Relaxed surfaces of SrKCu2Sb2 (P-3m1)

Miller indices refer to the conventional cell with roughly a = 4.5 Å, c = 9.5 Å. A slab's termination, or an adsorbate's site, needn't be the most stable one. Unless it was free, the lattice is the bulk crystal's, which may come from another functional.

A (0001) slab (8 Cu, 4 K, 8 Sb and 4 Sr atoms), relaxed in r2SCAN+rVV10:
24
Lattice="4.3892 0 0 0 7.6023 0 0 0 35.2363" pbc="T T F"
K 0 7.58 8.113
Sb 0 2.553 10.326
Cu 0 5.065 10.441
Sb 2.195 6.316 10.383
Cu 2.195 1.275 10.452
Sr 0 0.012 12.705
Sr 2.195 3.789 12.692
Sb 2.195 1.267 15.034
Cu 0 2.531 14.968
Sb 0 5.069 15.017
Cu 2.195 6.332 14.958
K 2.195 3.807 17.616
K 0 7.597 17.62
Sb 0 2.534 20.203
Sb 2.195 6.335 20.219
Cu 2.195 1.27 20.268
Cu 0 5.072 20.279
Sr 0 0.012 22.544
Sr 2.195 3.789 22.531
Cu 0 2.526 24.784
Cu 2.195 6.338 24.796
Sb 2.195 1.248 24.91
Sb 0 5.088 24.854
K 2.195 3.823 27.123

A (0001) slab (4 Cu, 2 K, 4 Sb and 2 Sr atoms), relaxed in r2SCAN+rVV10 with the first 6 atoms held:
12
Lattice="4.3892 0 0 -2.1946 3.8011 0 0 0 32.6424" pbc="T T F"
Sr 0 0 12.699
Sb 2.195 1.267 15.024
Cu 0 2.534 14.962
K 0 0 17.618
Sb 0 2.534 20.212
Cu 2.195 1.267 20.274
K 0 0 8.101
Sb 0 2.534 10.392
Cu 2.195 1.267 10.479
Sr 0 0 22.598
Cu 0 2.534 24.848
Sb 2.195 1.267 24.925

A (10-12) slab (10 Cu, 5 K, 10 Sb and 5 Sr atoms), relaxed in r2SCAN+rVV10:
30
Lattice="4.3892 0 0 0 12.4332 0 0 0 28.834" pbc="T T F"
Cu 2.195 0.802 7.877
Sb 0 7.495 8.035
K 0 3.952 8.357
Sr 2.195 10.047 8.439
Sb 0 0.298 8.76
Cu 2.195 6.77 9.007
Cu 0 11.165 10.754
Sb 2.195 5.162 10.972
K 2.195 1.555 11.398
Sr 0 7.812 11.43
Sb 2.195 10.417 11.841
Cu 0 4.439 12.009
Cu 2.195 8.813 13.798
Sb 0 2.852 13.972
Sr 2.195 5.461 14.417
K 0 11.677 14.417
Sb 0 8.069 14.862
Cu 2.195 2.108 15.036
Cu 0 6.482 16.825
Sb 2.195 0.504 16.993
Sr 0 3.109 17.404
K 2.195 9.366 17.436
Sb 2.195 5.76 17.862
Cu 0 12.189 18.08
Cu 2.195 4.151 19.827
Sb 0 10.623 20.074
Sr 2.195 0.874 20.395
K 0 6.969 20.477
Sb 0 3.426 20.799
Cu 2.195 10.119 20.957

A (10-13) slab (20 Cu, 10 K, 20 Sb and 10 Sr atoms), relaxed in r2SCAN+rVV10:
60
Lattice="8.7784 0 0 2.1946 15.0608 0 0 0 27.9751" pbc="T T F"
K 8.778 3.647 7.695
Sb 4.389 6.771 8.178
Sb 8.778 6.979 8.166
Cu 2.167 5.966 8.974
Cu 6.611 5.965 8.974
Sr 2.21 9.278 9.061
Sr 6.568 9.274 9.063
Cu 2.189 12.531 9.195
Cu 6.589 12.508 9.168
Sb 4.39 11.819 9.897
Sb 8.777 11.816 9.923
K 2.236 0.323 10.358
K 6.542 0.322 10.359
Sb 2.215 3.931 10.504
Sb 6.563 3.931 10.504
Cu 4.389 3.02 11.421
Cu 8.778 3.031 11.386
Sr 4.389 6.441 11.538
Sr 8.778 6.446 11.519
Cu 4.389 9.886 11.545
Cu 8.779 9.872 11.553
Sb 2.2 8.92 12.459
Sb 6.578 8.922 12.46
K 2.196 12.511 12.759
K 6.582 12.508 12.767
Sb 8.779 1.086 13.018
Sb 4.389 1.086 13.052
Cu 2.19 0.143 13.929
Cu 6.589 0.143 13.929
Sr 2.195 3.548 13.988
Sr 6.584 3.548 13.988
Cu 2.199 6.954 14.046
Cu 6.579 6.954 14.046
Sb 8.778 6.011 14.923
Sb 4.389 6.011 14.957
K 4.388 9.647 15.216
K 8.78 9.65 15.208
Sb 4.383 13.238 15.516
Sb 8.784 13.236 15.515
Sr 8.778 0.656 16.437
Cu 2.195 12.272 16.43
Cu 6.584 12.286 16.422
Sr 4.389 0.651 16.456
Cu 4.389 4.066 16.589
Cu 8.778 4.077 16.555
Sb 2.174 3.166 17.471
Sb 6.605 3.166 17.471
K 2.153 6.774 17.617
K 6.625 6.775 17.616
Sb 2.194 10.339 18.078
Sb 6.585 10.341 18.052
Cu 4.394 9.626 18.78
Cu 8.773 9.65 18.807
Sr 4.374 12.88 18.914
Sr 8.794 12.884 18.912
Cu 2.222 1.131 19.001
Cu 6.557 1.131 19.001
Sb 4.389 0.118 19.809
Sb 8.779 0.326 19.797
K 4.389 3.45 20.28
